Relaxed point defects in SrPd2Pt3 (P6/mmm)

Each is one defect in a periodic cell, named by the atoms that it adds and removes. Nearby atoms may have rearranged, and its site needn't be the most stable one. Unless it was free, the lattice is the bulk crystal's, which may come from another functional.

One Sr vacancy (Pd18Pt27Sr8), relaxed in PBEsol:
53
Lattice="-8.0488 -4.647 0 8.0488 -4.647 0 0 0 13.0844" pbc="T T T"
Pd 2.537 -7.827 0
Pd -0.027 -6.35 0
Pd 5.459 -6.14 0
Sr -2.709 -4.661 0
Sr 2.656 -4.66 0
Pd 5.462 -3.181 0
Pd -0.025 -2.97 0
Pd 2.534 -1.493 0
Pt 3.999 -6.983 2.12
Pt -0.026 -4.66 2.119
Pt 3.999 -2.336 2.119
Pt -1.37 -6.978 2.197
Pt 1.319 -6.978 2.197
Pt -5.385 -4.66 2.197
Pt 5.334 -4.66 2.197
Pt -1.37 -2.342 2.197
Pt 1.319 -2.342 2.197
Sr -2.709 -4.659 4.328
Sr 2.658 -4.66 4.328
Sr 8.023 -4.66 4.29
Pd 2.679 -7.745 4.358
Pd -0.025 -6.185 4.358
Pd 5.319 -6.221 4.359
Pd -0.025 -3.136 4.358
Pd 5.319 -3.098 4.358
Pd 2.678 -1.574 4.358
Pt -1.366 -6.986 6.542
Pt 1.314 -6.987 6.542
Pt 3.999 -6.984 6.542
Pt -5.396 -4.66 6.542
Pt -0.026 -4.66 6.542
Pt 5.344 -4.66 6.542
Pt -1.365 -2.333 6.542
Pt 1.314 -2.334 6.542
Pt 3.998 -2.337 6.542
Pd 2.679 -7.745 8.725
Pd -0.025 -6.185 8.725
Pd 5.319 -6.221 8.725
Pd -0.025 -3.136 8.725
Pd 5.319 -3.098 8.725
Pd 2.678 -1.574 8.725
Sr -2.709 -4.659 8.755
Sr 2.658 -4.66 8.755
Sr 8.023 -4.66 8.794
Pt -1.37 -6.978 10.886
Pt 1.319 -6.978 10.887
Pt -5.385 -4.66 10.887
Pt 5.334 -4.66 10.887
Pt -1.37 -2.342 10.887
Pt 1.319 -2.342 10.886
Pt 3.999 -6.983 10.963
Pt -0.026 -4.66 10.964
Pt 3.999 -2.336 10.964

One Pd vacancy (Pd17Pt27Sr9), relaxed in PBEsol:
53
Lattice="-8.0488 -4.647 0 8.0488 -4.647 0 0 0 13.0844" pbc="T T T"
Sr 0 -9.156 0
Sr -2.563 -4.716 0
Sr 2.563 -4.716 0
Pd -5.324 -3.122 0
Pd 5.324 -3.122 0
Pd 0 -3.049 0
Pd -2.683 -1.549 0
Pd 2.683 -1.549 0
Pt -1.325 -6.961 2.146
Pt 1.325 -6.961 2.146
Pt 0 -4.666 2.146
Pt -5.361 -4.646 2.181
Pt 5.361 -4.646 2.181
Pt -4.023 -2.328 2.181
Pt -1.338 -2.32 2.181
Pt 1.338 -2.32 2.181
Pt 4.023 -2.328 2.181
Pd 0 -6.196 4.341
Pd -2.674 -7.74 4.36
Pd 2.674 -7.74 4.36
Sr -2.686 -4.645 4.359
Sr 2.686 -4.645 4.359
Pd 0 -3.109 4.36
Pd -2.683 -1.549 4.363
Pd 2.683 -1.549 4.363
Sr 0 -0.003 4.359
Pt -4.023 -6.969 6.542
Pt -1.336 -6.967 6.542
Pt 1.336 -6.967 6.542
Pt 4.023 -6.969 6.542
Pt 0 -4.653 6.542
Pt -5.368 -4.646 6.542
Pt 5.368 -4.646 6.542
Pt -1.342 -2.326 6.542
Pt 1.342 -2.326 6.542
Pd -2.674 -7.74 8.725
Pd 2.674 -7.74 8.725
Pd 0 -6.196 8.744
Sr -2.686 -4.645 8.725
Sr 2.686 -4.645 8.725
Pd 0 -3.109 8.725
Pd -2.683 -1.549 8.722
Pd 2.683 -1.549 8.722
Sr 0 -0.003 8.725
Pt -1.325 -6.961 10.939
Pt 1.325 -6.961 10.939
Pt 0 -4.666 10.939
Pt -5.361 -4.646 10.903
Pt 5.361 -4.646 10.903
Pt -4.023 -2.328 10.903
Pt -1.338 -2.32 10.903
Pt 1.338 -2.32 10.903
Pt 4.023 -2.328 10.903

One Pt vacancy (Pd18Pt26Sr9), relaxed in PBEsol:
53
Lattice="-8.0488 -4.647 0 8.0488 -4.647 0 0 0 13.0844" pbc="T T T"
Pd -5.366 -6.179 0.05
Pd -5.366 -3.115 0.05
Pt -1.341 -6.97 2.181
Pt 1.371 -6.932 2.181
Pt 3.995 -6.932 2.181
Pt -0.025 -4.647 2.181
Pt 5.391 -4.647 2.181
Pt 1.371 -2.362 2.181
Pt 3.995 -2.362 2.181
Pt -1.341 -2.323 2.181
Pd -5.366 -6.179 4.311
Pd -5.366 -3.115 4.311
Pd -2.684 -7.742 4.364
Pd 0.001 -6.199 4.364
Sr -2.683 -4.647 4.369
Sr 2.683 -4.647 4.388
Pd 0.001 -3.095 4.364
Pd -2.684 -1.552 4.364
Sr 0 0 4.369
Pt -4.028 -6.959 6.529
Pt 1.345 -6.982 6.529
Pt -5.366 -4.647 6.513
Pt 0.007 -4.647 6.547
Pt 5.359 -4.647 6.547
Pt -4.028 -2.335 6.529
Pt 1.345 -2.312 6.529
Pt -1.341 -6.97 6.556
Pt -1.341 -2.323 6.556
Pd -5.366 -6.179 8.723
Pd 0.031 -6.207 8.723
Pd 5.334 -6.207 8.723
Sr -2.665 -4.647 8.723
Sr 2.683 -4.647 8.723
Sr 8.031 -4.647 8.723
Pd -5.366 -3.115 8.723
Pd 0.031 -3.087 8.723
Pd 5.334 -3.087 8.723
Pt -4.028 -6.959 10.917
Pt -1.341 -6.97 10.89
Pt 1.345 -6.982 10.917
Pt -5.366 -4.647 10.933
Pt 0.007 -4.647 10.899
Pt 5.359 -4.647 10.899
Pt -4.028 -2.335 10.917
Pt -1.341 -2.323 10.89
Pt 1.345 -2.312 10.917
Pd -2.684 -7.742 13.082
Pd 0.001 -6.199 13.082
Sr -2.683 -4.647 13.077
Sr 2.683 -4.647 13.058
Pd 0.001 -3.095 13.082
Pd -2.684 -1.552 13.082
Sr 0 0 13.077
